Relaxed structures: NbAl

In NbAl, every Al atom was replaced by Ti, Cu or Ga. Each began in the structure of NbAl, and the atoms and the lattice relaxed within its symmetry.

NbAl (Cmmm), relaxed in MS-B86bl (VASP):
{"group": "Cmmm", "cell": {"a": 3.692, "b": 4.263, "c": 4.253}, "sites": [["Al", "2c", 0, 0.5, 0.5], ["Nb", "2a", 0, 0, 0]]}

NbAl (Cmmm), relaxed in r2SCAN+rVV10 (VASP):
{"group": "Cmmm", "cell": {"a": 3.703, "b": 4.234, "c": 4.231}, "sites": [["Al", "2c", 0, 0.5, 0.5], ["Nb", "2a", 0, 0, 0]]}

NbTi (Cmmm), relaxed in r2SCAN (our DFT code):
{"group": "Cmmm", "cell": {"a": 3.27, "b": 4.604, "c": 4.647}, "sites": [["Nb", "2a", 0, 0, 0], ["Ti", "2c", 0, 0.5, 0.5]]}

NbTi (Cmmm), relaxed in LDA (Quantum ESPRESSO):
{"group": "Cmmm", "cell": {"a": 3.194, "b": 4.55, "c": 4.517}, "sites": [["Nb", "2a", 0, 0, 0], ["Ti", "2c", 0, 0.5, 0.5]]}

NbTi (Cmmm), relaxed in r2SCAN+rVV10 (VASP):
{"group": "Cmmm", "cell": {"a": 3.264, "b": 4.593, "c": 4.635}, "sites": [["Nb", "2a", 0, 0, 0], ["Ti", "2c", 0, 0.5, 0.5]]}

NbCu (started in P4/mmm), relaxed in LDA (Quantum ESPRESSO):
{"group": "Cmmm", "cell": {"a": 3.825, "b": 3.826, "c": 3.841}, "sites": [["Cu", "2c", 0, 0.5, 0.5], ["Nb", "2a", 0, 0, 0]]}

NbCu (P4/mmm), relaxed in r2SCAN+rVV10 (VASP):
{"group": "P4/mmm", "cell": {"a": 2.741, "c": 3.898}, "sites": [["Cu", "1d", 0.5, 0.5, 0.5], ["Nb", "1a", 0, 0, 0]]}

NbGa (Cmmm), relaxed in PBEsol (our DFT code):
{"group": "Cmmm", "cell": {"a": 3.583, "b": 4.335, "c": 4.161}, "sites": [["Ga", "2c", 0, 0.5, 0.5], ["Nb", "2a", 0, 0, 0]]}

NbGa (Cmmm), relaxed in LDA (Quantum ESPRESSO):
{"group": "Cmmm", "cell": {"a": 3.556, "b": 4.296, "c": 4.12}, "sites": [["Ga", "2c", 0, 0.5, 0.5], ["Nb", "2a", 0, 0, 0]]}

NbGa (Cmmm), relaxed in MS-B86bl (VASP):
{"group": "Cmmm", "cell": {"a": 3.623, "b": 4.354, "c": 4.164}, "sites": [["Ga", "2c", 0, 0.5, 0.5], ["Nb", "2a", 0, 0, 0]]}

NbGa (Cmmm), relaxed in r2SCAN+rVV10 (VASP):
{"group": "Cmmm", "cell": {"a": 3.628, "b": 4.338, "c": 4.153}, "sites": [["Ga", "2c", 0, 0.5, 0.5], ["Nb", "2a", 0, 0, 0]]}

NbGa (Cmmm), relaxed in WC (SIESTA):
{"group": "Cmmm", "cell": {"a": 3.587, "b": 4.355, "c": 4.183}, "sites": [["Ga", "2c", 0, 0.5, 0.5], ["Nb", "2a", 0, 0, 0]]}

NbTi (Cmmm), held on the lattice of NbAl, relaxed in r2SCAN (our DFT code):
{"group": "Cmmm", "cell": {"a": 3.716, "b": 4.239, "c": 4.241}, "sites": [["Nb", "2a", 0, 0, 0], ["Ti", "2c", 0, 0.5, 0.5]]}

NbTi (Cmmm), held on the lattice of NbAl, relaxed in PBEsol (our DFT code):
{"group": "Cmmm", "cell": {"a": 3.658, "b": 4.235, "c": 4.237}, "sites": [["Nb", "2a", 0, 0, 0], ["Ti", "2c", 0, 0.5, 0.5]]}

NbTi (Cmmm), held on the lattice of NbAl, relaxed in LDA (Quantum ESPRESSO):
{"group": "Cmmm", "cell": {"a": 3.629, "b": 4.199, "c": 4.207}, "sites": [["Nb", "2a", 0, 0, 0], ["Ti", "2c", 0, 0.5, 0.5]]}

NbTi (Cmmm), held on the lattice of NbAl, relaxed in r2SCAN+rVV10 (VASP):
{"group": "Cmmm", "cell": {"a": 3.703, "b": 4.234, "c": 4.231}, "sites": [["Nb", "2a", 0, 0, 0], ["Ti", "2c", 0, 0.5, 0.5]]}
